Relaxed structures: amorphous Al63Zr37 oxynitride with 41% N

A learned potential made each cell by melting and quenching, and DFT then relaxed it at 0 K.

A cell of the glass, with its volume free (Al25N23O33Zr15), relaxed in r2SCAN+rVV10:
96
Lattice="10.4826 0 0 0 10.4826 0 0 0 10.4826" pbc="T T T"
O 4.083 6.501 0.047
Zr 7.112 1.071 0.197
Zr 1.963 2.546 0.224
Al 5.631 7.422 0.187
Al 4.172 10.054 0.234
O 8.887 4.502 0.386
Zr 1.667 7.849 0.421
Al 10.47 0.381 0.867
N 10.377 9.001 0.889
N 3.501 3.696 0.964
O 9.048 1.345 1.278
O 0.874 4.173 1.297
N 5.607 0.055 1.359
O 3.028 9.315 1.531
O 6.926 2.518 1.593
N 1.333 1.317 1.69
Al 7.689 6.392 1.717
Zr 5.459 3.907 1.92
O 1.935 6.797 2.047
N 6.168 7.554 2.051
Zr 8.62 3.072 2.429
Zr 2.452 4.932 2.449
O 7.348 4.827 2.484
O 9.297 6.802 2.481
Al 6.617 9.288 2.526
Al 9.755 8.588 2.585
Zr 4.641 0.759 3.144
N 8.329 9.557 3.145
N 4.469 5.283 3.158
Al 2.529 9.021 3.294
Al 1.668 1.541 3.449
N 5.029 2.622 3.513
Al 5.206 6.919 3.49
O 2.119 3.259 3.672
O 0.741 8.665 3.687
Al 9.904 5.939 3.922
O 9.549 4.203 4.138
N 5.896 10.032 4.146
N 2.808 0.267 4.226
O 8.095 2.046 4.219
O 1.145 5.519 4.247
N 3.731 7.919 4.167
Al 4.765 4.073 4.558
O 0.407 1.845 4.663
Al 0.757 3.708 4.739
Zr 7.795 0.077 4.903
O 6.306 7.075 4.974
O 9.34 7.096 5.121
Al 0.092 8.387 5.369
O 6.278 4.394 5.454
Zr 2.744 6.621 5.475
Zr 5.11 8.778 5.706
O 9.742 9.906 5.675
N 3.593 4.701 5.766
Al 3.104 0.531 6.117
Al 0.087 0.909 6.109
Zr 7.697 3.133 6.093
O 6.619 1.431 6.298
N 1.286 7.583 6.422
O 1.111 3.683 6.524
Zr 7.767 7.245 6.511
O 3.783 2.096 6.714
N 6.976 9.077 6.79
O 1.558 0.552 7.045
Al 2.838 3.608 7.008
N 4.169 7.158 6.996
N 9.446 1.85 7.135
N 4.173 9.939 7.094
Zr 5.033 5.272 7.203
Al 5.407 1.889 7.541
O 8.872 4.443 7.451
Al 10.282 3.409 7.704
O 6.293 3.45 7.801
O 6.856 6.08 7.873
O 9.427 7.819 7.878
Al 0.751 7.489 8.129
Al 3.762 8.481 8.222
N 3.602 4.321 8.452
Al 6.345 9.761 8.456
Al 9.101 1.065 8.745
Al 1.788 0.028 8.766
N 2.03 8.708 8.943
O 5.791 0.953 8.98
O 0.603 3.561 9.267
Zr 7.568 4.533 9.259
O 8.124 2.418 9.435
N 8.081 10.061 9.416
O 0.273 0.72 9.538
N 5.069 8.834 9.558
N 0.414 6.578 9.757
Zr 8.976 8.155 9.839
O 3.011 0.781 9.859
Al 4.096 4.813 10.066
O 5.857 4.462 10.335
Al 0.052 4.89 10.394
N 7.514 6.873 10.384

A cell of the glass, with its volume free (Al25N23O33Zr15), relaxed in r2SCAN+rVV10:
96
Lattice="10.4437 0 0 0 10.4437 0 0 0 10.4437" pbc="T T T"
Al 6.477 10.181 -0.001
N 4.35 3.044 0.09
N 9.066 3.766 0.203
N 8.528 7.441 0.61
N 2.361 0.877 0.937
O 2.483 8.096 0.854
Al 8.203 5.595 1.001
N 9.358 1 1.227
Zr 0.046 7.325 1.315
O 2.933 4.978 1.378
Zr 2.799 2.933 1.627
Zr 5.356 5.281 1.637
Al 2.555 9.651 1.746
N 6.846 9.717 1.686
O 0.841 2.881 1.808
Al 0.601 0.998 1.86
Al 2.874 6.688 1.898
Al 9.752 3.684 1.962
N 9.802 5.515 2.123
O 0.833 9.53 2.282
Al 7.575 8.009 2.422
N 7.044 6.066 2.5
Zr 7.869 1.067 2.608
O 4.309 6.58 2.89
O 3.816 9.479 2.875
Al 5.487 9.84 2.939
O 5.586 3.776 2.985
O 1.596 6.805 3.165
O 8.84 3.018 3.356
O 9.284 7.907 3.373
O 5.737 1.063 3.468
O 3.274 2.811 3.542
O 0.499 1.212 3.688
O 6.23 8.43 3.74
N 8.545 0.088 4.141
Al 5.034 2.503 4.183
Zr 9.95 6.002 4.227
O 0.732 4.194 4.298
Al 4.967 7.383 4.333
Zr 0.02 9.715 4.274
Zr 6.885 4.889 4.441
Al 10.248 2.631 4.576
Al 2.242 6.561 4.826
Al 2.385 3.584 4.903
N 3.536 7.627 5.444
N 6.288 3.131 5.497
O 3.063 5.088 5.45
N 8.56 5.342 5.549
N 5.745 6.167 5.546
O 0.735 6.803 5.75
O 3.823 2.453 5.808
Al 7.984 10.014 5.753
N 1.522 10.096 5.752
O 1.417 2.468 5.887
O 9.409 2.476 6.127
Al 2.65 1.102 6.275
O 6.808 8.866 6.272
Al 2.866 8.999 6.312
O 9.538 9.429 6.275
Al 7.699 2.456 6.477
O 4.055 10.298 6.561
Al 4.121 6.168 6.704
O 7.27 0.791 6.809
Al 6.607 7.235 6.784
Al 5.038 3.205 6.869
Al 8.465 5.071 7.402
Zr 0.404 10.007 7.693
Zr 5.746 10.059 7.669
Zr 0.58 2.674 7.801
O 7.655 3.527 7.915
N 5.132 7.646 7.911
N 1.982 1.102 8.034
O 10.144 4.826 8.026
N 2.756 6.208 8.041
O 2.064 8.671 7.971
O 5.164 1.868 8.114
N 4.953 4.636 8.088
Zr 0.843 6.758 8.064
N 7.624 6.544 8.197
O 9.783 1.298 8.681
O 10.022 8.397 8.726
Al 5.88 6.127 9.034
O 7.291 9.363 9.103
Zr 3.72 8.036 9.341
Al 8.363 7.959 9.276
Zr 3.384 1.279 9.548
Zr 6.147 3.18 9.49
N 1.588 3.466 9.453
Zr 3.159 4.859 9.551
N 4.692 10.026 9.646
Al 0.118 4.567 9.879
N 0.825 6.235 10.112
O 7.103 1.482 10.176
Al 8.917 1.872 10.174
O 6.701 5.033 10.391
N 4.529 6.447 10.382

A cell of the glass, with its volume free (Al27N25O35Zr16), relaxed in r2SCAN+rVV10:
103
Lattice="10.846 0 0 0 10.846 0 0 0 10.846" pbc="T T T"
N 2.196 5.114 0.008
O 8.213 0.628 0.056
Al 7.044 5.108 0.272
Al 2.567 9.403 0.29
O 8.239 3.663 0.369
Zr 3.952 6.181 0.417
Al 0.572 1.085 0.466
N 5.175 10.209 0.554
O 6.22 1.924 0.745
Al 9.111 7.634 0.722
Al 4.897 3.07 0.873
O 7.847 6.42 1.098
N 1.646 10.677 1.09
N 5.496 4.776 1.201
N 3.373 8.099 1.332
O 10.738 4.655 1.539
Al 9.51 3.42 1.598
Zr 6.95 0.143 1.718
O 10.289 1.813 1.692
Zr 2.022 3.72 1.827
N 3.682 2.528 2.107
Al 4.569 9.382 2.175
N 3.172 5.391 2.422
O 9.29 7.929 2.506
N 6.366 9.125 2.661
Zr 2.174 7.119 2.848
Al 1.784 10.421 2.86
Al 4.887 4.892 3.011
O 8.594 10.722 2.98
Zr 7.234 7.378 3.053
O 0.947 8.906 3.086
O 3.54 10.496 3.201
O 9.122 3.373 3.337
N 6.172 0.906 3.493
Zr 9.764 1.314 3.706
O 1.324 3.512 3.718
N 5.59 6.429 3.676
Zr 4.312 1.65 3.785
Al 10.406 8.13 3.847
O 0.868 0.615 4.005
N 0.533 6.538 4.142
Zr 10.657 4.616 4.245
O 5.216 3.616 4.251
O 3.097 7.809 4.393
Zr 7.043 10.276 4.638
O 7.906 7.959 4.975
O 5.372 9.14 5.197
O 8.922 0.258 5.445
O 10.536 2.394 5.416
Zr 4.797 7.108 5.42
O 2.997 1.765 5.546
Al 1.247 1.434 5.565
O 10.679 8.723 5.57
Al 6.085 3.882 5.798
Zr 1.599 7.522 5.895
O 6.59 5.547 5.994
O 7.506 2.807 6.141
O 3.11 5.946 6.115
N 9.901 4.852 6.162
O 6.372 0.341 6.42
Al 9.221 3.191 6.371
Al 7.463 7.017 6.486
Zr 10.04 10.172 6.914
N 3.074 8.765 6.957
N 4.789 3.602 7.128
N 0.928 0.475 7.172
Al 3.496 2.193 7.239
Zr 5.109 9.697 7.151
N 5.882 7.67 7.296
Al 7.544 1.368 7.419
Al 3.351 4.825 7.452
O 8.596 6.953 7.788
O 9.301 2.365 7.899
Zr 10.151 5.804 7.912
N 1.019 7.011 7.875
Al 2.318 10.241 7.948
N 2.169 3.393 7.962
N 3.783 0.538 8.118
O 8.427 10.784 8.072
Al 2.804 7.539 8.395
Al 5.634 6.561 8.746
Zr 0.338 2.381 8.773
Al 5.62 3.545 8.776
N 3.843 6.065 8.84
O 10.165 9.258 8.772
N 6.656 2.031 8.905
O 6.006 9.95 8.983
O 6.515 5.039 9.348
O 10.517 4.425 9.384
Al 0.471 8.124 9.376
N 2.147 8.977 9.447
Al 9.047 10.381 9.712
Zr 5.023 0.817 9.787
Al 2.617 3.61 9.8
O 10.475 0.72 9.863
N 4.319 2.957 9.98
O 5.664 7.367 10.344
Al 7.595 2.177 10.443
Al 6.306 8.988 10.428
N 1.355 2.578 10.635
N 10.565 7.069 10.635
O 8.135 8.968 10.719
Al 0.365 5.368 10.783

A cell of the glass, with its volume free (Al28N24O36Zr15), relaxed in r2SCAN+rVV10:
103
Lattice="10.5304 0 0 0 10.5304 0 0 0 10.5304" pbc="T T T"
Zr 8.837 2.844 0.038
O 2.172 3.022 0.007
Al 6.102 1.174 0.2
Al 2.598 1.308 0.335
Al 4.678 8.463 0.348
O 4.37 1.691 0.387
O 2.543 5.721 0.462
O 3.017 8.808 0.451
N 9.918 4.595 0.568
O 6.875 2.852 0.66
Al 0.087 0.034 0.761
Al 5.784 6.209 0.837
O 7.589 0.535 0.983
Zr 7.644 8.961 1.04
Zr 3.626 3.963 1.198
O 1.719 0.252 1.439
O 1.061 7.918 1.385
N 5.835 7.857 1.712
N 8.736 7.289 1.761
O 9.546 9.748 1.87
N 5.25 4.903 1.95
Al 1.996 6.4 2.044
Al 2.422 9.206 2.192
Al 9.916 4.737 2.412
Zr 6.626 3.653 2.568
Al 10.244 8.226 2.643
O 4.089 9.988 2.602
Al 7.517 0.868 2.713
O 3.201 2.438 2.733
O 2.355 4.766 2.702
O 5.9 1.629 2.819
O 0.337 6.249 2.952
O 3.046 7.521 3.016
O 8.594 2.134 3.128
N 8.252 4.886 3.215
Al 5.359 8.849 3.176
Al 4.255 1.119 3.306
O 7.005 9.78 3.299
Al 8.28 6.691 3.512
O 1.118 9.222 3.525
O 0.164 3.642 3.552
Al 1.939 3.289 3.761
Al 9.863 2.152 4.517
N 9.275 7.928 4.517
O 6.165 3.726 4.653
O 1.23 1.88 4.768
Al 3.536 7.402 4.753
Zr 1.022 5.804 4.869
N 3.99 0.814 5.04
Al 7.811 4.357 4.96
O 4.629 6.026 4.963
N 5.13 8.484 4.995
N 9.425 0.292 5.063
Zr 7.974 9.527 5.14
N 2.378 4.369 5.297
O 7.508 6.126 5.348
Zr 0.546 9.401 5.425
N 1.901 7.462 5.732
Al 2.519 1.364 5.902
N 8.846 3.185 5.898
Zr 4.62 4.223 5.916
Al 4.931 10.12 5.907
Al 5.949 6.966 5.983
O 6.602 0.152 6.328
O 10.199 5.657 6.331
Al 8.824 6.961 6.574
O 7.355 8.154 6.784
N 1.578 0.043 6.865
N 3.275 2.66 7.071
Al 2.012 3.967 7.091
O 10.152 8.191 7.195
Zr 7.717 1.796 7.25
O 5.934 3.177 7.274
Al 9.475 4.228 7.378
N 5.403 5.834 7.374
Al 1.354 7.05 7.638
O 4.532 9.718 7.615
N 8.989 0.271 7.988
N 0.519 3.422 8.031
O 8.442 5.778 7.977
N 2.402 5.498 8.057
Al 2.808 9.879 8.071
Zr 0.363 1.316 8.425
Zr 6.635 9.713 8.437
O 2.332 8.265 8.536
Zr 6.643 4.663 8.643
Al 9.582 9.151 8.635
Zr 4.462 2.345 8.699
N 8.366 3.267 8.651
Al 4.083 5.825 8.748
N 6.314 1.176 8.872
O 2.595 0.74 9.188
N 0.357 6.734 9.377
N 4.694 4.206 9.568
N 8.154 8.488 9.628
Zr 1.163 4.736 9.744
O 0.363 9.532 9.803
O 4.813 6.953 9.968
Al 1.499 8.118 10.15
Zr 9.032 6.485 10.302
N 10.358 1.552 10.374
O 7.153 5.61 10.426
O 5.748 9.744 10.359

A cell of the glass, with its volume free (Al26N24O35Zr16), relaxed in r2SCAN+rVV10:
101
Lattice="10.6793 0 0 0 10.6793 0 0 0 10.6793" pbc="T T T"
Zr 1.032 1.953 0.012
Zr 7.731 2.79 0.048
O 5.895 9.57 0.277
N 5.776 3.848 0.538
N 8.09 8.139 0.517
N 3.125 2.589 0.638
Zr 1.377 7.434 0.692
O 3.101 8.891 0.818
N 0.143 9.283 0.782
Al 2.733 4.372 1.099
O 5.945 6.357 1.125
N 8.32 4.629 1.192
Al 6.064 0.462 1.343
O 0.987 4.051 1.348
O 7.443 1.65 1.733
O 10 6.732 1.718
Al 9.465 8.416 1.663
Al 6.544 4.838 1.812
O 1.293 1.039 1.901
Zr 6.422 8.081 2.097
Al 2.998 1.618 2.233
N 4.422 0.4 2.384
Zr 10.063 4.689 2.412
Al 0.687 10.12 2.394
O 3.707 4.947 2.46
Al 3.489 9.403 2.525
N 1.734 6.947 2.608
O 6.805 10.11 2.755
N 4.578 8.034 3.095
Al 3.405 6.574 3.205
Al 7.914 2.027 3.347
N 10.022 9.046 3.377
O 6.346 4.649 3.541
N 2.057 9.778 3.618
O 2.966 2.596 3.734
N 8.985 3.445 3.725
Al 0.291 7.361 3.7
N 7.374 7.461 3.779
Al 5.387 0.326 4.009
O 6.389 1.859 4.231
N 9.966 5.902 4.224
Zr 4.417 4.164 4.345
O 8.766 0.867 4.351
Zr 8.228 9.562 4.446
Zr 7.915 5.486 4.707
N 4.024 5.999 4.868
Zr 5.488 7.5 5.081
O 5.944 9.674 5.141
O 0.611 1.066 5.205
Zr 1.063 9.686 5.349
Zr 9.827 2.503 5.43
O 0.884 7.596 5.447
N 4.433 1.084 5.56
Zr 2.479 1.873 5.596
O 0.762 3.637 5.731
Al 5.999 1.988 5.972
Zr 0.182 5.612 6.086
O 3.317 3.586 6.242
O 5.858 3.708 6.201
O 8.913 4.379 6.283
N 6.912 6.413 6.351
N 8.863 9.681 6.363
N 2.494 10.345 6.691
O 4.768 8.19 6.907
Zr 4.694 10.232 6.931
O 6.614 0.874 7.198
Al 4.546 4.161 7.322
O 9.311 1.799 7.399
N 9.569 6.593 7.447
Al 8.754 8.259 7.481
Al 8.285 0.336 7.562
Al 8.097 5.334 7.653
O 1.617 5.986 7.832
O 4.469 5.817 7.898
Al 5.949 7.153 7.929
O 7.119 8.563 8.319
Al 0.344 7.298 8.492
Al 2.19 10.049 8.496
Al 3.135 6.8 8.645
O 10.07 8.776 8.665
Al 9.837 2.807 8.783
O 4.658 3.458 8.89
O 8.591 4.055 8.947
O 1.986 8.227 8.869
O 0.82 3.427 8.978
O 3.944 10.236 8.953
N 6.983 5.996 9.09
N 1.039 0.425 9.376
Al 1.283 5.039 9.41
O 8.456 10.561 9.357
O 4.645 7.593 9.454
Al 10.246 10.116 9.849
Al 7.383 9.244 9.938
Zr 5.218 5.431 10.034
N 0.073 6.284 10.015
N 2.822 5.644 10.316
Al 4.314 9.119 10.253
O 5.984 1.37 10.44
Al 4.712 2.582 10.409
N 9.649 2.094 10.499
Zr 8.681 6.168 10.486

A cell of the glass, with its volume free (Al27N25O35Zr16), relaxed in r2SCAN+rVV10:
103
Lattice="10.7403 0 0 0 10.7403 0 0 0 10.7403" pbc="T T T"
O 1.299 7.437 0.255
Al 10.509 8.346 0.347
O 10.472 2.112 0.536
O 2.761 10.026 0.519
Al 9.526 0.629 0.596
O 3.929 7.473 0.562
O 2.748 4.966 0.896
O 7.819 5.571 0.862
N 0.039 4.811 1.039
Al 8.002 7.345 1.011
N 6.144 3.563 1.161
N 4.666 1.305 1.388
Al 1.366 6 1.421
Zr 6.764 1.459 1.657
Zr 4.147 3.463 1.761
N 2.181 2.398 1.872
Al 10.258 3.293 1.883
N 9.595 8.098 1.921
O 6.485 10.196 2.037
O 8.495 3.112 2.194
Al 7.365 4.43 2.222
O 8.887 0.503 2.27
Al 3.716 7.069 2.254
Zr 2.655 0.421 2.425
O 7.079 7.602 2.541
O 4.785 5.717 2.645
O 0.849 9.989 2.917
N 2.001 6.824 2.98
Zr 8.263 9.397 3.022
Al 5.456 9.779 3.347
O 4.542 8.221 3.4
Al 6.071 6.56 3.525
N 10.736 3.065 3.598
Zr 0.25 8.124 3.625
Al 1.939 2.862 3.73
O 3.98 2.996 3.742
O 6.646 1.868 3.787
O 7.132 5.131 3.789
N 4.153 0.132 3.923
Zr 8.836 2.229 4.198
N 1.849 1.18 4.44
Al 4.989 1.769 4.498
Al 0.411 0.03 4.563
O 1.955 4.399 4.615
N 9.346 8.752 4.603
O 6.725 9.53 4.578
Al 2.143 6.115 4.732
Al 0.106 4.296 4.962
O 0.229 6.195 5.096
N 9.606 0.744 5.227
Al 4.416 8.113 5.191
O 5.935 7.093 5.26
N 8.954 3.794 5.54
Al 7.542 4.943 5.545
N 1.322 9.368 5.537
Zr 2.971 0.118 5.727
N 3.309 6.924 5.942
O 8.408 6.424 5.952
Zr 7.789 8.36 5.996
O 4.464 9.453 6.3
N 4.589 1.528 6.372
N 6.095 4.505 6.629
O 0.595 3.739 6.681
Al 10.078 6.541 6.793
Al 9.303 0.648 7.004
Al 9.638 3.625 7.2
Zr 5.173 6.28 7.197
Al 0.459 9.199 7.166
N 9.633 8.221 7.43
O 1.123 6.462 7.5
N 7.847 10.406 7.534
Zr 5.783 10.644 7.514
Zr 4.884 3.199 7.61
Al 2.541 7.6 7.572
O 0.091 0.133 7.702
Al 1.634 4.759 7.693
N 3.47 4.765 7.835
N 6.558 8.017 7.86
O 9.078 2.158 7.968
O 9.549 5.216 7.955
O 6.178 1.926 8.633
N 1.781 9.037 8.576
N 3.907 7.332 8.826
Zr 8.356 8.855 8.914
Al 7.819 2.13 9.205
O 0.951 4.45 9.316
N 5.014 10.121 9.296
Al 0.882 10.536 9.278
O 5.725 5.327 9.407
Al 5.498 8.304 9.445
O 1.869 1.208 9.661
O 8.169 3.797 9.761
Zr 3.763 5.391 9.85
Zr 9.757 5.198 10.032
N 3.723 3.114 10.081
O 9.372 7.193 10.207
Al 2.74 8.428 10.247
Zr 3.943 0.858 10.285
N 10.164 9.973 10.322
Al 6.771 4.539 10.513
O 7.001 8.177 10.503
O 7.939 1.126 10.632
Zr 1.64 3.014 10.664
